Relaxed structures from a DFT study of interstitial B at the perfect screw dislocation in Si (Fd-3m)

They can include metastable forms and reference structures, such as a clean host or a free molecule. Learned potentials proposed many of the starting structures, and made any amorphous part.

The defect in the dipole's cell (BSi576), relaxed in r2SCAN:
577
Lattice="20.3435 -18.8596 1.9249 19.8426 18.8596 -1.9245 0 0 15.3992" pbc="T T T"
Si 28.891 9.803 -0.96
Si 13.277 8.981 -0.709
Si 26.66 9.049 -0.745
Si 13.274 6.621 -0.635
Si 15.5 9.776 -0.56
Si 24.412 13.008 -0.582
Si 17.762 5.876 -0.465
Si 24.446 5.905 -0.536
Si 19.981 6.68 -0.452
Si 19.973 9.038 -0.499
Si 22.195 9.842 -0.54
Si 15.499 12.134 -0.533
Si 22.189 12.202 -0.49
Si 17.719 12.935 -0.454
Si 17.79 3.52 -0.32
Si 17.7 15.292 -0.325
Si 19.91 16.105 -0.3
Si 19.839 18.458 -0.06
Si 13.569 -0.454 0.048
Si 15.733 0.362 -0.028
Si 39.04 0.384 -0.011
Si 26.673 -0.386 0.066
Si 5.595 0.442 0.077
Si 24.647 -3.507 0.397
Si 13.502 -2.814 0.36
Si 5.485 2.787 0.356
Si 34.528 3.475 0.389
Si 32.309 2.669 0.527
Si 11.317 -3.706 0.642
Si 26.868 -2.706 0.555
Si 28.731 0.564 0.566
Si 7.716 3.512 0.607
Si 11.305 -6.027 0.717
Si 7.709 5.887 0.702
Si 29.148 -6.666 0.841
Si 30.012 6.66 0.844
Si 30.02 9.02 0.919
Si 9.053 -6.695 1.04
Si 9.924 6.654 1.048
Si 9.925 9.018 0.968
Si 31.367 -5.899 1.167
Si 27.758 6.004 1.175
Si 12.161 9.762 1.182
Si 25.547 9.842 1.226
Si 31.369 -3.527 1.251
Si 12.203 2.679 1.348
Si 27.744 3.687 1.259
Si 14.407 5.847 1.336
Si 25.545 12.208 1.291
Si 6.763 -2.665 1.375
Si 16.631 6.644 1.435
Si 23.328 6.697 1.399
Si 16.624 9.002 1.38
Si 23.32 9.058 1.366
Si 18.846 9.804 1.425
Si 14.383 12.912 1.385
Si 4.544 -3.488 1.494
Si 33.596 -2.796 1.523
Si 25.564 2.784 1.544
Si 14.424 3.488 1.49
Si 21.105 5.9 1.479
Si 18.838 12.162 1.465
Si 21.056 12.967 1.456
Si 10.286 -0.551 1.604
Si 18.915 2.735 1.638
Si 21.128 3.543 1.616
Si 21.03 15.323 1.597
Si 33.535 -0.45 1.837
Si 23.328 -0.383 1.939
Si 2.189 0.416 1.897
Si 12.405 0.354 1.884
Si 18.982 0.383 1.909
Si 25.492 0.425 1.887
Si 35.74 0.36 1.915
Si 16.777 -0.432 1.956
Si 6.676 -0.339 2.024
Si 19.152 -16.124 2.173
Si 21.363 -15.307 2.197
Si 21.279 -3.54 2.212
Si 16.83 -2.787 2.188
Si 21.345 -12.951 2.331
Si 19.088 -6.7 2.34
Si 14.618 -3.591 2.29
Si 23.49 -2.726 2.26
Si 35.664 2.704 2.262
Si 4.358 3.576 2.282
Si 16.881 -12.22 2.372
Si 23.563 -12.147 2.407
Si 16.875 -9.862 2.424
Si 23.565 -9.788 2.44
Si 19.096 -9.057 2.382
Si 14.63 -5.948 2.421
Si 21.306 -5.895 2.352
Si 14.66 -13.024 2.465
Si 25.791 -6.624 2.515
Si 10.154 -2.776 2.51
Si 12.412 -9.099 2.621
Si 25.785 -8.98 2.578
Si 12.415 -6.748 2.629
Si 28.04 -3.487 2.59
Si 31.151 3.494 2.569
Si 28.028 -5.856 2.706
Si 8.812 2.868 2.654
Si 31.15 5.856 2.701
Si 8.709 0.562 2.93
Si 28.893 9.826 2.898
Si 7.935 -5.871 3.031
Si 28.741 0.615 2.981
Si 11.057 5.85 3.041
Si 32.512 -6.747 3.092
Si 28.897 2.923 3.127
Si 26.657 9.084 3.139
Si 7.945 -3.501 3.151
Si 30.257 -2.765 3.184
Si 11.059 3.483 3.183
Si 13.283 6.631 3.224
Si 26.652 6.734 3.152
Si 13.279 8.992 3.153
Si 24.435 5.932 3.329
Si 19.971 9.032 3.349
Si 15.505 9.777 3.291
Si 22.193 9.835 3.306
Si 15.501 12.134 3.32
Si 24.41 12.994 3.258
Si 34.717 -3.59 3.44
Si 17.757 5.869 3.384
Si 19.979 6.673 3.395
Si 22.187 12.194 3.355
Si 17.72 12.937 3.399
Si 36.93 -2.787 3.544
Si 3.396 -2.719 3.476
Si 15.565 2.701 3.474
Si 17.782 3.511 3.528
Si 24.449 3.576 3.461
Si 17.7 15.294 3.532
Si 22.239 2.768 3.567
Si 19.91 16.106 3.556
Si 3.238 -0.377 3.813
Si 36.899 -0.433 3.788
Si 26.721 -0.328 3.8
Si 15.61 0.357 3.836
Si 22.274 0.418 3.845
Si 32.515 0.364 3.849
Si 39.097 0.384 3.834
Si 19.843 18.457 3.829
Si 13.383 -0.458 3.933
Si 20.091 -0.402 3.865
Si 5.404 0.437 3.893
Si 22.492 -16.093 4.097
Si 18.035 -15.344 4.135
Si 17.951 -3.569 4.128
Si 20.16 -2.754 4.108
Si 30.402 -0.554 4.119
Si 24.637 -3.484 4.247
Si 13.49 -2.804 4.21
Si 5.47 2.796 4.207
Si 34.528 3.488 4.247
Si 18.009 -12.987 4.276
Si 24.686 -12.929 4.334
Si 20.228 -12.179 4.267
Si 20.222 -9.821 4.309
Si 15.755 -6.727 4.334
Si 22.439 -6.655 4.301
Si 17.972 -5.925 4.26
Si 13.54 -12.241 4.435
Si 15.758 -9.084 4.366
Si 22.443 -9.015 4.352
Si 24.66 -5.847 4.398
Si 26.856 -2.663 4.378
Si 32.308 2.685 4.39
Si 26.908 -12.147 4.506
Si 13.539 -9.888 4.502
Si 26.909 -9.792 4.518
Si 11.258 -3.528 4.457
Si 7.655 3.686 4.493
Si 11.267 -5.904 4.554
Si 7.668 6.006 4.568
Si 29.146 -6.68 4.691
Si 30.018 6.661 4.692
Si 29.138 -9.039 4.764
Si 9.927 9.029 4.819
Si 30.02 9.021 4.766
Si 9.05 -6.67 4.899
Si 9.919 6.67 4.893
Si 31.401 -6.019 4.999
Si 27.787 5.934 5.038
Si 31.413 -3.699 5.054
Si 27.786 3.582 5.13
Si 12.161 9.77 5.053
Si 25.531 9.873 5.09
Si 6.772 -2.697 5.195
Si 12.213 2.649 5.227
Si 14.407 5.835 5.191
Si 16.626 9 5.232
Si 23.311 9.069 5.221
Si 25.53 12.226 5.152
Si 14.384 12.911 5.239
Si 4.551 -3.506 5.332
Si 14.432 3.471 5.348
Si 21.098 5.906 5.333
Si 16.631 6.64 5.288
Si 23.314 6.713 5.258
Si 18.849 9.803 5.275
Si 18.843 12.162 5.315
Si 21.064 12.969 5.306
Si 33.598 -2.811 5.366
Si 25.571 2.799 5.393
Si 21.04 15.327 5.445
Si 8.688 0.532 5.452
Si 18.91 2.737 5.489
Si 21.122 3.549 5.473
Si 33.664 -0.451 5.69
Si 6.568 -0.372 5.728
Si 18.98 0.386 5.75
Si 25.633 0.454 5.72
Si 16.787 -0.431 5.767
Si 23.43 -0.366 5.781
Si 2.203 0.414 5.803
Si 35.832 0.358 5.759
Si 12.3 0.324 5.878
Si 19.169 -16.125 6.023
Si 21.378 -15.313 6.045
Si 16.826 -2.783 6.03
Si 14.616 -3.592 6.136
Si 21.289 -3.526 6.066
Si 23.501 -2.711 6.119
Si 35.679 2.698 6.105
Si 4.356 3.576 6.139
Si 21.354 -12.956 6.181
Si 16.885 -12.212 6.225
Si 19.101 -9.049 6.235
Si 19.095 -6.692 6.194
Si 21.313 -5.883 6.205
Si 14.665 -13.015 6.324
Si 23.572 -12.152 6.257
Si 16.88 -9.854 6.277
Si 23.566 -9.795 6.29
Si 14.632 -5.948 6.263
Si 12.409 -9.088 6.446
Si 25.791 -9.011 6.422
Si 12.409 -6.731 6.433
Si 25.786 -6.649 6.359
Si 28.002 -3.495 6.414
Si 8.819 2.756 6.361
Si 31.133 3.483 6.427
Si 28.009 -5.862 6.547
Si 10.164 -2.884 6.504
Si 30.388 -0.598 6.59
Si 31.14 5.851 6.553
Si 28.891 9.817 6.746
Si 10.265 -0.578 6.781
Si 7.918 -5.864 6.892
Si 30.258 -2.898 6.896
Si 11.04 5.849 6.883
Si 32.508 -6.74 6.979
Si 7.915 -3.498 7.03
Si 28.909 2.794 7.021
Si 11.027 3.48 7.004
Si 26.652 6.736 6.977
Si 13.279 8.975 7.005
Si 26.655 9.081 6.975
Si 13.276 6.617 7.072
Si 15.502 9.774 7.142
Si 24.413 13.007 7.125
Si 17.763 5.877 7.238
Si 24.436 5.937 7.173
Si 19.973 9.039 7.204
Si 22.195 9.843 7.164
Si 15.5 12.132 7.171
Si 22.189 12.202 7.212
Si 17.719 12.933 7.248
Si 34.712 -3.595 7.29
Si 3.415 -2.723 7.32
Si 15.581 2.707 7.335
Si 24.455 3.586 7.313
Si 19.982 6.681 7.252
Si 36.922 -2.787 7.399
Si 22.248 2.767 7.415
Si 17.792 3.522 7.385
Si 17.698 15.29 7.38
Si 19.91 16.104 7.402
Si 32.395 0.304 7.566
Si 3.373 -0.378 7.679
Si 20.103 -0.397 7.71
Si 26.648 -0.353 7.737
Si 36.877 -0.436 7.674
Si 15.734 0.364 7.677
Si 22.318 0.415 7.686
Si 39.064 0.384 7.701
Si 19.844 18.456 7.654
Si 13.57 -0.452 7.75
Si 5.596 0.441 7.779
Si 28.777 0.554 7.787
Si 22.489 -16.091 7.961
Si 18.043 -15.341 7.981
Si 17.947 -3.56 7.976
Si 20.158 -2.749 7.958
Si 18.015 -12.985 8.124
Si 20.232 -12.178 8.113
Si 17.968 -5.918 8.11
Si 24.647 -3.492 8.096
Si 13.504 -2.812 8.062
Si 5.485 2.787 8.057
Si 34.52 3.459 8.082
Si 24.689 -12.928 8.195
Si 20.226 -9.821 8.158
Si 15.754 -9.081 8.217
Si 22.446 -9.014 8.2
Si 15.749 -6.723 8.186
Si 22.442 -6.656 8.151
Si 24.663 -5.851 8.244
Si 32.303 2.633 8.207
Si 13.528 -12.231 8.286
Si 13.526 -9.866 8.349
Si 11.318 -3.702 8.344
Si 26.861 -2.679 8.251
Si 7.716 3.512 8.307
Si 26.903 -12.126 8.404
Si 26.907 -9.776 8.395
Si 11.307 -6.021 8.419
Si 7.709 5.888 8.402
Si 29.142 -6.666 8.537
Si 30.021 6.666 8.546
Si 29.14 -9.029 8.616
Si 30.023 9.025 8.62
Si 9.054 -6.685 8.743
Si 9.923 6.658 8.748
Si 9.923 9.023 8.667
Si 31.367 -5.923 8.853
Si 31.354 -3.567 8.917
Si 27.779 3.658 8.945
Si 27.777 5.982 8.873
Si 12.155 9.777 8.888
Si 25.547 9.847 8.947
Si 12.202 2.68 9.049
Si 14.407 5.848 9.042
Si 25.545 12.212 9.003
Si 6.763 -2.665 9.076
Si 16.63 6.646 9.137
Si 23.324 6.707 9.112
Si 16.623 9.004 9.084
Si 23.318 9.065 9.074
Si 18.845 9.806 9.128
Si 14.375 12.917 9.083
Si 4.545 -3.489 9.198
Si 33.576 -2.808 9.203
Si 25.586 2.802 9.232
Si 14.423 3.488 9.193
Si 21.105 5.903 9.185
Si 18.837 12.162 9.168
Si 21.055 12.967 9.159
Si 10.284 -0.55 9.303
Si 18.919 2.736 9.343
Si 21.132 3.546 9.325
Si 21.028 15.322 9.299
Si 33.478 -0.466 9.518
Si 35.698 0.343 9.596
Si 2.192 0.416 9.604
Si 12.403 0.355 9.584
Si 18.99 0.385 9.618
Si 16.783 -0.43 9.66
Si 23.433 -0.359 9.661
Si 6.676 -0.339 9.725
Si 25.628 0.471 9.659
Si 19.156 -16.123 9.88
Si 21.367 -15.305 9.9
Si 21.291 -3.526 9.911
Si 16.832 -2.785 9.89
Si 21.349 -12.948 10.033
Si 19.095 -6.695 10.04
Si 14.62 -3.59 9.992
Si 23.502 -2.709 9.963
Si 35.644 2.685 9.962
Si 4.359 3.578 9.982
Si 16.88 -12.224 10.072
Si 23.567 -12.141 10.108
Si 16.877 -9.863 10.124
Si 23.571 -9.78 10.14
Si 19.098 -9.055 10.082
Si 14.632 -5.946 10.122
Si 21.314 -5.885 10.053
Si 14.658 -13.034 10.161
Si 25.807 -6.605 10.211
Si 10.154 -2.774 10.212
Si 29.105 0.462 10.182
Si 31.162 3.476 10.245
Si 12.415 -9.095 10.323
Si 25.791 -8.965 10.276
Si 12.417 -6.745 10.33
Si 28.07 -3.433 10.273
Si 28.04 -5.813 10.396
Si 8.811 2.87 10.354
Si 31.157 5.837 10.393
Si 8.71 0.563 10.63
Si 28.895 9.818 10.601
Si 7.935 -5.869 10.736
Si 28.954 2.746 10.734
Si 11.056 5.854 10.74
Si 32.498 -6.728 10.801
Si 30.287 -2.611 10.783
Si 26.668 9.053 10.845
Si 7.946 -3.499 10.853
Si 11.058 3.486 10.882
Si 13.28 6.639 10.926
Si 26.674 6.688 10.86
Si 13.273 9.003 10.856
Si 24.444 5.923 11.031
Si 15.5 9.784 10.992
Si 22.191 9.836 11.012
Si 15.494 12.142 11.02
Si 24.408 12.998 10.963
Si 34.699 -3.587 11.133
B 30.477 -0.612 11.131
Si 17.756 5.87 11.085
Si 19.976 6.675 11.098
Si 19.969 9.033 11.051
Si 22.186 12.195 11.059
Si 17.714 12.941 11.099
Si 36.914 -2.786 11.241
Si 3.394 -2.718 11.178
Si 15.564 2.699 11.174
Si 17.78 3.512 11.228
Si 24.47 3.568 11.161
Si 17.689 15.298 11.229
Si 22.257 2.763 11.269
Si 19.902 16.107 11.255
Si 3.241 -0.377 11.517
Si 36.858 -0.433 11.483
Si 32.266 0.231 11.476
Si 15.605 0.356 11.534
Si 22.313 0.412 11.544
Si 39.068 0.38 11.534
Si 19.831 18.458 11.523
Si 13.379 -0.46 11.632
Si 20.118 -0.402 11.563
Si 27.049 -0.337 11.576
Si 5.406 0.438 11.595
Si 22.493 -16.093 11.799
Si 18.018 -15.353 11.836
Si 17.956 -3.569 11.828
Si 20.167 -2.755 11.809
Si 24.655 -3.486 11.932
Si 13.489 -2.805 11.91
Si 5.472 2.798 11.908
Si 34.469 3.432 11.944
Si 18.002 -12.996 11.977
Si 24.688 -12.926 12.034
Si 20.222 -12.183 11.967
Si 20.22 -9.824 12.009
Si 15.757 -6.729 12.034
Si 22.444 -6.656 12
Si 17.974 -5.925 11.959
Si 13.539 -12.25 12.131
Si 15.757 -9.088 12.065
Si 22.442 -9.015 12.051
Si 24.666 -5.846 12.096
Si 26.885 -2.675 12.099
Si 32.243 2.585 12.075
Si 26.91 -12.139 12.205
Si 13.541 -9.897 12.201
Si 26.914 -9.782 12.216
Si 11.257 -3.53 12.158
Si 7.656 3.69 12.192
Si 11.266 -5.907 12.255
Si 7.669 6.01 12.266
Si 29.146 -6.658 12.383
Si 30.019 6.625 12.386
Si 29.141 -9.021 12.459
Si 9.926 9.039 12.514
Si 30.017 8.994 12.464
Si 9.05 -6.676 12.601
Si 9.92 6.678 12.591
Si 31.378 -5.929 12.687
Si 31.379 -3.583 12.704
Si 29.271 -0.58 12.69
Si 27.818 5.81 12.722
Si 12.151 9.805 12.746
Si 27.844 3.405 12.811
Si 25.534 9.862 12.783
Si 25.532 12.219 12.849
Si 6.772 -2.696 12.896
Si 12.212 2.649 12.926
Si 14.406 5.835 12.888
Si 16.623 9.002 12.93
Si 23.314 9.061 12.921
Si 14.376 12.922 12.94
Si 4.55 -3.503 13.034
Si 14.43 3.471 13.045
Si 21.099 5.903 13.03
Si 16.629 6.641 12.986
Si 23.319 6.702 12.957
Si 18.846 9.805 12.975
Si 18.841 12.164 13.013
Si 21.062 12.971 13.006
Si 33.584 -2.805 13.067
Si 25.594 2.735 13.076
Si 21.038 15.329 13.142
Si 8.689 0.534 13.152
Si 18.911 2.735 13.185
Si 21.123 3.547 13.166
Si 33.546 -0.45 13.332
Si 6.57 -0.371 13.429
Si 18.976 0.382 13.434
Si 25.706 0.386 13.393
Si 35.742 0.35 13.438
Si 16.783 -0.435 13.459
Si 23.47 -0.385 13.477
Si 2.194 0.415 13.5
Si 12.298 0.323 13.577
Si 19.158 -16.128 13.722
Si 21.37 -15.316 13.744
Si 16.825 -2.788 13.728
Si 14.614 -3.598 13.835
Si 21.294 -3.535 13.765
Si 23.511 -2.73 13.809
Si 35.656 2.691 13.799
Si 4.356 3.576 13.838
Si 21.351 -12.959 13.879
Si 16.863 -12.236 13.924
Si 19.092 -9.061 13.934
Si 19.091 -6.701 13.893
Si 21.311 -5.892 13.903
Si 14.639 -13.057 14.02
Si 23.57 -12.153 13.956
Si 16.869 -9.872 13.976
Si 23.566 -9.796 13.988
Si 14.629 -5.955 13.962
Si 12.404 -9.103 14.144
Si 25.792 -9.009 14.12
Si 12.406 -6.743 14.132
Si 25.789 -6.648 14.058
Si 28.013 -3.5 14.114
Si 8.82 2.758 14.059
Si 31.109 3.44 14.129
Si 10.162 -2.885 14.203
Si 28.015 -5.866 14.254
Si 31.127 5.817 14.256
Si 10.264 -0.578 14.481
Si 7.918 -5.867 14.591
Si 30.253 -2.847 14.614
Si 11.039 5.852 14.58
Si 26.664 6.692 14.641
Si 32.49 -6.691 14.665
Si 7.915 -3.5 14.73
Si 11.028 3.482 14.702
Si 30.351 -0.497 14.774
Si 28.913 2.708 14.824
Si 34.705 -3.584 14.987
Si 3.413 -2.719 15.018
Si 15.58 2.705 15.03
Si 24.465 3.545 14.994
Si 36.915 -2.782 15.098
Si 22.245 2.758 15.105
Si 36.842 -0.431 15.347
Si 22.29 0.404 15.348
Si 32.461 0.351 15.323
Si 3.37 -0.375 15.374
Si 20.082 -0.406 15.392
Si 22.487 -16.09 15.658
Si 18.025 -15.349 15.677
Si 17.943 -3.567 15.674
Si 20.155 -2.758 15.653
Si 18.006 -12.993 15.822
Si 20.225 -12.184 15.811
Si 22.437 -6.664 15.85
Si 17.963 -5.926 15.807
Si 24.689 -12.927 15.893
Si 20.221 -9.827 15.856
Si 15.746 -9.092 15.915
Si 22.441 -9.021 15.898
Si 15.744 -6.732 15.883
Si 24.659 -5.863 15.944
Si 13.515 -12.253 15.985
Si 13.519 -9.883 16.047
Si 26.904 -12.125 16.103
Si 26.909 -9.773 16.095
Si 29.145 -9.029 16.318
